Relaxed structures: R-3m GaGeTe(0001) on R-3m La2GeI2(0001)

4 cells of GaGeTe(0001) on 3 of La2GeI2(0001), with [11-20] along [10-10]; the film is strained by −4.4% and −4.4% in the plane and +2.6% along its normal. The learned potential PET-MAD placed the film on the substrate, for up to three pairs of terminations. DFT then relaxed up to 6 Å on each side of the interface, with the rest of the substrate held and the rest of the film rigid, and the same atoms of each slab alone.

The interface (16 Ga, 25 Ge, 18 I, 18 La and 16 Te atoms), relaxed in r2SCAN+rVV10:
93
Lattice="0 7.7546 0 -6.7157 -3.8773 0 0 0 67.2" pbc="T T F"
I -4.478 0.007 6.932
I -0.001 0.007 6.932
I -2.24 3.884 6.932
La -4.479 -2.584 9.007
La -2.24 1.294 9.007
La -0.002 5.171 9.007
Ge -2.24 -1.289 10.677
Ge -4.479 2.588 10.677
Ge -0.002 2.588 10.677
La -4.477 0 12.366
La 0 0 12.366
La -2.239 3.877 12.366
I -4.477 -2.585 14.428
I -2.239 1.292 14.428
I 0 5.17 14.428
I -2.239 -1.292 17.768
I -4.477 2.585 17.768
I 0 2.585 17.768
La -4.477 0 19.83
La 0 0 19.83
La -2.239 3.877 19.83
Ge -4.477 -2.585 21.506
Ge -2.239 1.292 21.506
Ge 0 5.17 21.506
La -2.239 -1.292 23.181
La -4.477 2.585 23.181
La 0 2.585 23.181
I -4.477 0 25.243
I 0 0 25.243
I -2.239 3.877 25.243
I -4.477 -2.585 28.583
I -2.239 1.292 28.583
I 0 5.17 28.583
La -2.239 -1.292 30.645
La -4.477 2.585 30.645
La 0 2.585 30.645
Ge -4.478 0.004 32.322
Ge -0.004 -0.003 32.322
Ge -2.235 3.875 32.322
La -4.478 -2.584 33.989
La -2.237 1.291 34.004
La 0 5.168 34.005
I -4.475 2.609 36.044
I -6.701 -1.305 36.056
I -2.256 6.448 36.051
Te -4.553 -2.41 39.815
Te -1.179 -0.455 39.843
Te -1.213 3.421 39.838
Te -4.556 1.447 39.853
Ga -3.424 -0.487 41.178
Ga -0.069 1.49 41.174
Ga -3.45 3.406 41.176
Ga -0.082 5.349 41.183
Ge -3.436 -0.468 43.593
Ge -0.077 1.476 43.591
Ge -3.439 3.413 43.592
Ge -0.08 5.351 43.596
Ge -5.675 -0.465 44.462
Ge -2.317 1.474 44.462
Ge -5.675 3.413 44.462
Ge -2.317 5.351 44.462
Ga -5.67 -0.473 46.878
Ga -2.313 1.465 46.878
Ga -5.67 3.404 46.878
Ga -2.313 5.343 46.878
Te -4.551 -2.412 48.224
Te -1.194 -0.474 48.224
Te -4.551 1.465 48.224
Te -1.194 3.404 48.224
Te -5.681 -0.467 51.863
Te -2.324 1.472 51.863
Te -5.681 3.411 51.863
Te -2.324 5.349 51.863
Ga -4.562 -2.405 53.206
Ga -1.204 -0.467 53.206
Ga -4.562 1.472 53.206
Ga -1.204 3.411 53.206
Ge -4.556 -2.402 55.62
Ge -1.198 -0.464 55.62
Ge -4.556 1.475 55.62
Ge -1.198 3.413 55.62
Ge -3.437 -0.464 56.51
Ge -0.08 1.474 56.51
Ge -3.437 3.413 56.51
Ge -0.08 5.352 56.51
Ga -3.438 -0.465 58.923
Ga -0.08 1.474 58.923
Ga -3.438 3.412 58.923
Ga -0.08 5.351 58.923
Te -5.676 -0.468 60.268
Te -2.318 1.471 60.268
Te -5.676 3.409 60.268
Te -2.318 5.348 60.268

The strained slab of R-3m GaGeTe(0001) alone (16 Ga, 16 Ge and 16 Te atoms), relaxed in r2SCAN+rVV10:
48
Lattice="0 7.7546 0 -6.7157 -3.8773 0 0 0 33.6" pbc="T T F"
Te -4.557 -2.405 6.592
Te -1.199 -0.466 6.592
Te -4.557 1.472 6.592
Te -1.199 3.411 6.592
Ga -3.438 -0.466 7.932
Ga -0.08 1.472 7.932
Ga -3.438 3.411 7.932
Ga -0.08 5.35 7.932
Ge -3.44 -0.465 10.35
Ge -0.083 1.474 10.35
Ge -3.44 3.413 10.35
Ge -0.083 5.351 10.35
Ge -5.679 -0.464 11.221
Ge -2.321 1.474 11.221
Ge -5.679 3.413 11.221
Ge -2.321 5.352 11.221
Ga -5.674 -0.473 13.636
Ga -2.316 1.466 13.636
Ga -5.674 3.404 13.636
Ga -2.316 5.343 13.636
Te -4.555 -2.412 14.982
Te -1.197 -0.473 14.982
Te -4.555 1.465 14.982
Te -1.197 3.404 14.982
Te -5.685 -0.467 18.621
Te -2.327 1.472 18.621
Te -5.685 3.411 18.621
Te -2.327 5.35 18.621
Ga -4.566 -2.405 19.964
Ga -1.208 -0.466 19.964
Ga -4.566 1.472 19.964
Ga -1.208 3.411 19.964
Ge -4.559 -2.402 22.378
Ge -1.201 -0.464 22.378
Ge -4.559 1.475 22.378
Ge -1.201 3.414 22.378
Ge -3.441 -0.464 23.268
Ge -0.083 1.475 23.268
Ge -3.441 3.413 23.268
Ge -0.083 5.352 23.268
Ga -3.441 -0.465 25.681
Ga -0.083 1.474 25.681
Ga -3.441 3.413 25.681
Ga -0.083 5.351 25.681
Te -5.679 -0.467 27.026
Te -2.322 1.471 27.026
Te -5.679 3.41 27.026
Te -2.322 5.348 27.026
